Relaxed structures from a DFT study of CH3CH2CH2CH2 adsorbed on Co/Si-terminated CoSi(100)

They can include metastable forms and reference structures, such as a clean host or a free molecule. Learned potentials proposed many of the starting structures, and made any amorphous part.

A slab (C4Co48H9Si48), relaxed in rev-vdW-DF2 with the first 48 atoms held:
109
Lattice="12.4992 0 0 -3.1248 9.3744 0 0 0 25" pbc="T T F"
Co 0 2.219 6
Co 6.25 2.219 6
Co 3.125 5.344 6
Co 9.374 5.344 6
Co 0 8.469 6
Co 6.25 8.469 6
Si 0.983 0 6.055
Si 7.232 0 6.055
Si 4.107 3.125 6.055
Si 10.357 3.125 6.055
Si 0.983 6.25 6.055
Si 7.232 6.25 6.055
Si 4.687 0.58 6.874
Si 10.937 0.58 6.874
Co 2.468 1.562 6.929
Co 8.718 1.562 6.929
Si 1.562 3.704 6.874
Si 7.812 3.704 6.874
Co -0.657 4.687 6.929
Co 5.593 4.687 6.929
Si -1.562 6.829 6.874
Si 4.687 6.829 6.874
Co 2.468 7.812 6.929
Co 8.718 7.812 6.929
Co 4.687 2.468 8.21
Co 10.937 2.468 8.21
Co 1.562 5.593 8.21
Co 7.812 5.593 8.21
Co -1.562 8.718 8.21
Co 4.687 8.718 8.21
Si 0.58 1.562 8.264
Si 6.829 1.562 8.264
Si 3.704 4.687 8.264
Si 9.954 4.687 8.264
Si 0.58 7.812 8.264
Si 6.829 7.812 8.264
Co 5.344 0 9.139
Co 11.594 0 9.139
Si 3.125 0.983 9.084
Si 9.374 0.983 9.084
Co 2.219 3.125 9.139
Co 8.469 3.125 9.139
Si 0 4.107 9.084
Si 6.25 4.107 9.084
Co -0.906 6.25 9.139
Co 5.344 6.25 9.139
Si 3.125 7.232 9.084
Si 9.374 7.232 9.084
Co 0.009 2.218 10.425
Co 6.269 2.216 10.415
Co 3.135 5.343 10.431
Co 9.386 5.341 10.428
Co 0.016 8.471 10.429
Co 6.264 8.465 10.425
Si 0.986 -0.001 10.49
Si 4.106 3.124 10.482
Si 10.357 3.127 10.493
Si 0.985 6.247 10.495
Si 7.233 6.247 10.494
Si 4.112 9.372 10.488
Si 4.706 0.564 11.299
Si 10.94 0.571 11.301
Co 8.735 1.536 11.309
Si 1.577 3.699 11.319
Si 7.817 3.692 11.303
Co -0.64 4.666 11.313
Co 5.607 4.659 11.306
Si -1.556 6.819 11.304
Si 4.701 6.815 11.302
Co 2.485 7.789 11.326
Co 8.733 7.787 11.31
Co 2.484 1.532 11.351
Co 4.725 2.469 12.566
Co 10.975 2.497 12.614
Co 1.601 5.633 12.622
Co 7.852 5.608 12.613
Co -1.518 8.728 12.601
Co 4.744 8.733 12.604
Si 0.585 1.543 12.781
Si 6.85 1.54 12.832
Si 9.977 4.672 12.846
Si 0.596 7.804 12.849
Si 6.863 7.79 12.846
Si 3.725 4.65 12.851
Co 2.188 3.075 13.438
Co 8.453 3.069 13.41
Co -0.919 6.199 13.419
Co 5.34 6.188 13.406
Co 2.241 9.297 13.422
Co 8.46 9.326 13.408
Si 3.238 0.918 13.529
Si 9.471 0.946 13.471
Si 6.331 4.05 13.46
Si 0.088 4.08 13.467
Si 3.239 7.178 13.465
Si 9.465 7.199 13.469
H 5.342 0.223 15.229
C 2.834 1.565 15.31
H 2.275 2.563 15.295
H 4.698 2.584 15.719
H 2.109 0.877 15.777
C 4.101 1.761 16.151
C 4.984 0.524 16.268
H 1.279 9.028 16.618
H 6.841 1.562 16.697
C 6.235 0.739 17.107
H 3.737 9.211 17.131
H 3.82 2.083 17.171
H 5.968 0.998 18.143

A slab (C4Co48H9Si48), relaxed in rev-vdW-DF2 with the first 48 atoms held:
109
Lattice="12.4992 0 0 -3.1248 9.3744 0 0 0 25" pbc="T T F"
Co 0 2.219 6
Co 6.25 2.219 6
Co 3.125 5.344 6
Co 9.374 5.344 6
Co 0 8.469 6
Co 6.25 8.469 6
Si 0.983 0 6.055
Si 7.232 0 6.055
Si 4.107 3.125 6.055
Si 10.357 3.125 6.055
Si 0.983 6.25 6.055
Si 7.232 6.25 6.055
Si 4.687 0.58 6.874
Si 10.937 0.58 6.874
Co 2.468 1.562 6.929
Co 8.718 1.562 6.929
Si 1.562 3.704 6.874
Si 7.812 3.704 6.874
Co -0.657 4.687 6.929
Co 5.593 4.687 6.929
Si -1.562 6.829 6.874
Si 4.687 6.829 6.874
Co 2.468 7.812 6.929
Co 8.718 7.812 6.929
Co 4.687 2.468 8.21
Co 10.937 2.468 8.21
Co 1.562 5.593 8.21
Co 7.812 5.593 8.21
Co -1.562 8.718 8.21
Co 4.687 8.718 8.21
Si 0.58 1.562 8.264
Si 6.829 1.562 8.264
Si 3.704 4.687 8.264
Si 9.954 4.687 8.264
Si 0.58 7.812 8.264
Si 6.829 7.812 8.264
Co 5.344 0 9.139
Co 11.594 0 9.139
Si 3.125 0.983 9.084
Si 9.374 0.983 9.084
Co 2.219 3.125 9.139
Co 8.469 3.125 9.139
Si 0 4.107 9.084
Si 6.25 4.107 9.084
Co -0.906 6.25 9.139
Co 5.344 6.25 9.139
Si 3.125 7.232 9.084
Si 9.374 7.232 9.084
Co 0.011 2.216 10.427
Co 6.261 2.218 10.43
Co 3.142 5.347 10.429
Co 9.388 5.34 10.425
Co 0.009 8.468 10.425
Co 6.268 8.466 10.415
Si 0.982 0.002 10.493
Si 4.11 3.122 10.495
Si 10.358 3.122 10.494
Si 0.986 6.249 10.489
Si 7.237 6.248 10.488
Si 4.106 9.373 10.484
Si 4.702 0.575 11.319
Si 10.941 0.567 11.303
Co 2.485 1.542 11.313
Co 8.732 1.533 11.307
Si 1.568 3.693 11.303
Si 7.826 3.69 11.302
Co -0.642 4.662 11.31
Co 5.611 4.665 11.325
Si -1.56 6.821 11.301
Si 4.707 6.814 11.3
Co 8.735 7.785 11.31
Co 2.484 7.782 11.351
Co 4.727 2.509 12.621
Co 10.977 2.483 12.613
Co 1.605 5.601 12.598
Co 7.869 5.609 12.604
Co -1.524 8.748 12.613
Co 4.725 8.717 12.571
Si 0.603 1.548 12.847
Si 3.721 4.68 12.844
Si 9.988 4.665 12.846
Si 0.584 7.794 12.779
Si 6.85 7.79 12.836
Si 6.851 1.526 12.852
Co 2.207 3.075 13.42
Co 8.465 3.064 13.406
Co -0.913 6.202 13.407
Co 5.364 6.173 13.425
Co 2.188 9.327 13.438
Co 8.454 9.319 13.409
Si 9.456 0.925 13.461
Si 3.214 0.957 13.468
Si 0.09 4.075 13.47
Si 6.364 4.054 13.464
Si 3.233 7.167 13.527
Si 9.472 7.196 13.47
H 5.333 6.404 15.274
C 2.791 7.8 15.304
H 2.296 8.832 15.289
H 2.009 7.15 15.728
H 4.678 8.723 15.81
H 3.288 5.133 16.081
C 4.039 7.91 16.192
C 4.867 6.629 16.289
H 4.774 4.525 16.834
C 4.109 5.398 16.765
H 5.751 6.812 16.922
H 3.734 8.203 17.214
H 3.675 5.576 17.762

A slab (C4Co48H9Si48), relaxed in rev-vdW-DF2 with the first 48 atoms held:
109
Lattice="12.4992 0 0 -3.1248 9.3744 0 0 0 25" pbc="T T F"
Co 0 2.219 6
Co 6.25 2.219 6
Co 3.125 5.344 6
Co 9.374 5.344 6
Co 0 8.469 6
Co 6.25 8.469 6
Si 0.983 0 6.055
Si 7.232 0 6.055
Si 4.107 3.125 6.055
Si 10.357 3.125 6.055
Si 0.983 6.25 6.055
Si 7.232 6.25 6.055
Si 4.687 0.58 6.874
Si 10.937 0.58 6.874
Co 2.468 1.562 6.929
Co 8.718 1.562 6.929
Si 1.562 3.704 6.874
Si 7.812 3.704 6.874
Co -0.657 4.687 6.929
Co 5.593 4.687 6.929
Si -1.562 6.829 6.874
Si 4.687 6.829 6.874
Co 2.468 7.812 6.929
Co 8.718 7.812 6.929
Co 4.687 2.468 8.21
Co 10.937 2.468 8.21
Co 1.562 5.593 8.21
Co 7.812 5.593 8.21
Co -1.562 8.718 8.21
Co 4.687 8.718 8.21
Si 0.58 1.562 8.264
Si 6.829 1.562 8.264
Si 3.704 4.687 8.264
Si 9.954 4.687 8.264
Si 0.58 7.812 8.264
Si 6.829 7.812 8.264
Co 5.344 0 9.139
Co 11.594 0 9.139
Si 3.125 0.983 9.084
Si 9.374 0.983 9.084
Co 2.219 3.125 9.139
Co 8.469 3.125 9.139
Si 0 4.107 9.084
Si 6.25 4.107 9.084
Co -0.906 6.25 9.139
Co 5.344 6.25 9.139
Si 3.125 7.232 9.084
Si 9.374 7.232 9.084
Co 0.01 2.215 10.426
Co 6.261 2.222 10.43
Co 3.139 5.35 10.426
Co 9.393 5.341 10.422
Co 0.012 8.466 10.426
Co 6.262 8.464 10.42
Si 0.983 -0.001 10.492
Si 4.108 3.13 10.494
Si 10.358 3.12 10.494
Si 7.237 6.249 10.484
Si 0.986 6.252 10.492
Si 4.103 9.365 10.498
Si 4.692 0.586 11.292
Si 10.942 0.567 11.302
Co 2.481 1.543 11.307
Co 8.733 1.528 11.308
Si 1.566 3.695 11.3
Si 7.833 3.69 11.297
Co -0.642 4.662 11.309
Co 5.612 4.669 11.326
Si -1.554 6.822 11.304
Si 4.699 6.814 11.316
Co 8.738 7.785 11.305
Co 2.487 7.773 11.356
Co 4.731 2.523 12.618
Co 10.977 2.48 12.614
Co 1.605 5.6 12.594
Co 7.881 5.608 12.592
Co -1.521 8.745 12.613
Co 4.713 8.712 12.604
Si 0.603 1.544 12.848
Si 3.716 4.698 12.842
Si 9.997 4.667 12.847
Si 0.6 7.793 12.809
Si 6.852 7.787 12.812
Si 6.867 1.541 12.854
Co 2.207 3.075 13.408
Co 8.48 3.066 13.401
Co -0.909 6.202 13.412
Co 5.393 6.155 13.428
Co 8.452 9.315 13.408
Co 2.194 9.365 13.354
Si 9.454 0.918 13.466
Si 3.218 0.958 13.451
Si 6.381 4.047 13.452
Si 0.092 4.073 13.467
Si 9.472 7.195 13.47
Si 3.238 7.183 13.62
H 5.72 6.645 15.07
C 2.917 7.202 15.532
H 2.49 6.215 15.787
H 2.134 7.949 15.758
C 5.295 6.471 16.119
H 4.565 8.498 16.097
H 4.907 5.444 16.18
C 4.183 7.489 16.339
H 7.301 5.927 16.774
H 6.935 7.664 16.907
C 6.513 6.653 17.018
H 3.936 7.5 17.417
H 6.233 6.515 18.074

A slab (C4Co48H9Si48), relaxed in rev-vdW-DF2 with the first 48 atoms held:
109
Lattice="12.4992 0 0 -3.1248 9.3744 0 0 0 25" pbc="T T F"
Co 0 2.219 6
Co 6.25 2.219 6
Co 3.125 5.344 6
Co 9.374 5.344 6
Co 0 8.469 6
Co 6.25 8.469 6
Si 0.983 0 6.055
Si 7.232 0 6.055
Si 4.107 3.125 6.055
Si 10.357 3.125 6.055
Si 0.983 6.25 6.055
Si 7.232 6.25 6.055
Si 4.687 0.58 6.874
Si 10.937 0.58 6.874
Co 2.468 1.562 6.929
Co 8.718 1.562 6.929
Si 1.562 3.704 6.874
Si 7.812 3.704 6.874
Co -0.657 4.687 6.929
Co 5.593 4.687 6.929
Si -1.562 6.829 6.874
Si 4.687 6.829 6.874
Co 2.468 7.812 6.929
Co 8.718 7.812 6.929
Co 4.687 2.468 8.21
Co 10.937 2.468 8.21
Co 1.562 5.593 8.21
Co 7.812 5.593 8.21
Co -1.562 8.718 8.21
Co 4.687 8.718 8.21
Si 0.58 1.562 8.264
Si 6.829 1.562 8.264
Si 3.704 4.687 8.264
Si 9.954 4.687 8.264
Si 0.58 7.812 8.264
Si 6.829 7.812 8.264
Co 5.344 0 9.139
Co 11.594 0 9.139
Si 3.125 0.983 9.084
Si 9.374 0.983 9.084
Co 2.219 3.125 9.139
Co 8.469 3.125 9.139
Si 0 4.107 9.084
Si 6.25 4.107 9.084
Co -0.906 6.25 9.139
Co 5.344 6.25 9.139
Si 3.125 7.232 9.084
Si 9.374 7.232 9.084
Co 0.012 2.22 10.429
Co 6.261 2.217 10.427
Co 3.14 5.339 10.423
Co 9.39 5.348 10.431
Co 0.017 8.463 10.417
Co 6.258 8.466 10.423
Si 7.231 0.002 10.491
Si 4.109 3.122 10.494
Si 10.36 3.123 10.493
Si 0.987 6.247 10.485
Si 7.238 6.248 10.492
Si -2.145 9.37 10.486
Si 4.691 0.567 11.302
Si 10.95 0.574 11.315
Co 2.483 1.53 11.307
Co 8.731 1.545 11.309
Si 1.582 3.688 11.297
Si 7.817 3.698 11.305
Co -0.641 4.669 11.33
Co 5.61 4.663 11.31
Si -1.543 6.809 11.316
Si 4.689 6.82 11.301
Co 2.487 7.785 11.306
Co 8.737 7.781 11.356
Co 4.727 2.483 12.612
Co 10.972 2.506 12.617
Co 1.619 5.607 12.597
Co 7.863 5.61 12.611
Co -1.528 8.715 12.576
Co 4.723 8.748 12.612
Si 0.599 1.517 12.848
Si 6.85 1.547 12.845
Si 3.739 4.666 12.847
Si 9.97 4.679 12.844
Si 0.598 7.785 12.814
Si 6.83 7.792 12.765
Co 2.219 3.058 13.4
Co 8.454 3.077 13.419
Si 0.123 4.031 13.443
Co 5.334 6.203 13.408
Co 2.201 9.315 13.408
Co 8.426 9.325 13.439
Si 3.208 0.921 13.463
Si 9.454 0.959 13.459
Si 6.341 4.079 13.47
Co -0.882 6.155 13.464
Si 3.218 7.195 13.47
Si 9.495 7.187 13.569
H -1.172 5.856 15.219
H 8.324 8.87 15.177
C 8.956 7.904 15.288
H 0.084 7.132 15.7
H 8.211 7.221 15.734
H -1.687 8.913 15.772
C -0.658 6.412 16.07
C -2.431 8.274 16.281
H -0.123 5.613 16.605
C -1.721 7.082 16.935
H -2.876 8.897 17.076
H 10.031 6.337 17.26
H -1.224 7.438 17.854

A slab (C4Co48H9Si48), relaxed in rev-vdW-DF2 with the first 48 atoms held:
109
Lattice="12.4992 0 0 -3.1248 9.3744 0 0 0 25" pbc="T T F"
Co 0 2.219 6
Co 6.25 2.219 6
Co 3.125 5.344 6
Co 9.374 5.344 6
Co 0 8.469 6
Co 6.25 8.469 6
Si 0.983 0 6.055
Si 7.232 0 6.055
Si 4.107 3.125 6.055
Si 10.357 3.125 6.055
Si 0.983 6.25 6.055
Si 7.232 6.25 6.055
Si 4.687 0.58 6.874
Si 10.937 0.58 6.874
Co 2.468 1.562 6.929
Co 8.718 1.562 6.929
Si 1.562 3.704 6.874
Si 7.812 3.704 6.874
Co -0.657 4.687 6.929
Co 5.593 4.687 6.929
Si -1.562 6.829 6.874
Si 4.687 6.829 6.874
Co 2.468 7.812 6.929
Co 8.718 7.812 6.929
Co 4.687 2.468 8.21
Co 10.937 2.468 8.21
Co 1.562 5.593 8.21
Co 7.812 5.593 8.21
Co -1.562 8.718 8.21
Co 4.687 8.718 8.21
Si 0.58 1.562 8.264
Si 6.829 1.562 8.264
Si 3.704 4.687 8.264
Si 9.954 4.687 8.264
Si 0.58 7.812 8.264
Si 6.829 7.812 8.264
Co 5.344 0 9.139
Co 11.594 0 9.139
Si 3.125 0.983 9.084
Si 9.374 0.983 9.084
Co 2.219 3.125 9.139
Co 8.469 3.125 9.139
Si 0 4.107 9.084
Si 6.25 4.107 9.084
Co -0.906 6.25 9.139
Co 5.344 6.25 9.139
Si 3.125 7.232 9.084
Si 9.374 7.232 9.084
Co 0.011 2.215 10.421
Co 6.262 2.217 10.427
Co 3.134 5.339 10.426
Co 9.386 5.345 10.429
Co 0.018 8.467 10.423
Co 6.265 8.475 10.426
Si 0.986 0.001 10.487
Si 7.235 0.004 10.491
Si 4.107 3.124 10.493
Si 10.352 3.113 10.502
Si 0.984 6.245 10.493
Si 7.233 6.254 10.493
Si 4.695 0.573 11.303
Si 10.947 0.565 11.315
Co 2.486 1.536 11.308
Si 1.567 3.691 11.302
Si 7.816 3.711 11.29
Co -0.641 4.653 11.308
Co 5.606 4.668 11.307
Si -1.541 6.816 11.296
Si 4.69 6.817 11.299
Co 2.481 7.787 11.308
Co 8.738 7.792 11.321
Co 8.737 1.524 11.358
Co 4.73 2.496 12.613
Co 10.964 2.459 12.612
Co 1.605 5.606 12.614
Co 7.857 5.649 12.617
Co -1.494 8.735 12.595
Co 4.727 8.718 12.586
Si 0.603 1.538 12.828
Si 6.854 1.548 12.814
Si 3.73 4.67 12.848
Si 0.623 7.793 12.848
Si 6.839 7.826 12.837
Si 9.994 4.667 12.852
Co 2.206 3.068 13.408
Co 8.445 3.122 13.352
Co -0.894 6.192 13.399
Co 5.334 6.202 13.41
Si 9.504 7.173 13.446
Co 2.219 9.328 13.407
Co 8.513 9.284 13.419
Si 3.225 0.947 13.47
Si 0.083 4.047 13.463
Si 6.345 4.086 13.454
Si 3.217 7.198 13.467
Si 9.48 0.938 13.636
H 8.694 9.285 15.2
C 9.065 0.873 15.53
H 8.002 0.595 15.62
H 9.162 1.902 15.923
H 11.453 2.31 15.986
H 6.593 8.241 16.001
C 11.436 0.145 16.25
C 6.808 9.273 16.331
C 11.899 1.541 16.634
H 0.493 1.634 16.55
H 8.843 8.759 16.847
H 6.514 9.325 17.396
H 11.616 1.764 17.675
